Crystal record: LaPtAu3 (Imm2)

LaPtAu3 was built from LaAu4 (I4/mmm; itself a constructed crystal) by replacing 25% of the Au by Pt in an ordered pattern.

The DFT code relaxed the cell in PBEsol, with the DFT code's soft PAW datasets, plane waves to 420 eV, Gaussian smearing of 0.1 eV. A copy was also relaxed with the hybrid HSE06 and the machine-learned potential PET-MAD-S 1.6.

Computing times, on virtual CPUs of a shared AMD EPYC server
Method | k-points | One run
PBEsol | 9×9×9 | 69 s on 1 CPU
r2SCAN | 9×9×9 | 56 s on 1 CPU
HSE06 | 7×7×7 | 1.7 min on 4 CPUs
PET-MAD-S 1.6 | n/a | under 1 s on 1 CPU
One run is the wall time to compute the 5-atom cell from scratch, at fixed geometry with those k-points, plus any analysis of its bands, orbitals and charges, which differs between methods.

A machine-learned potential finds that this structure, once disturbed, distorts and gains at least 26 meV per atom. HSE06 tends to make a metal's bands too wide and its moments too large, so a GGA is often nearer to measurement. The density of states is a broadened average over interpolated bands, and can be 20% or more from the value at the Fermi level itself.

Property | PBEsol | HSE06 | PET-MAD-S 1.6
Formation energy (eV/atom) | −0.532 | −0.604 | −0.606
Volume per atom (Å³) | 20.39 | 21.16 | 21.02
Bulk modulus (GPa) | 127 | 111 | n/a
Density of states within 0.4 eV of E_F (states/eV per atom) | 0.42 | 0.34 | n/a
Shear modulus (GPa) | 19 | 14 | n/a

It has no band gap in PBEsol. It has none in HSE06 either.

At 0 K, PBEsol finds no imaginary vibration at the zone centre, though PET-MAD-S 1.6 finds it unstable against strain.

The crystal is orthorhombic (Imm2). Its primitive cell in JSON:
{"lattice_angstrom": [[-3.1713, 3.3145, 2.4251], [3.1713, -3.3145, 2.4251], [3.1713, 3.3145, -2.4251]], "species": ["La", "Pt", "Au", "Au", "Au"], "fractional": [[0.0, 0.9885, 0.9885], [0.5, 0.209, 0.709], [0.5, 0.8013, 0.3013], [0.1979, 0.5006, 0.6986], [0.8021, 0.5006, 0.3027]]}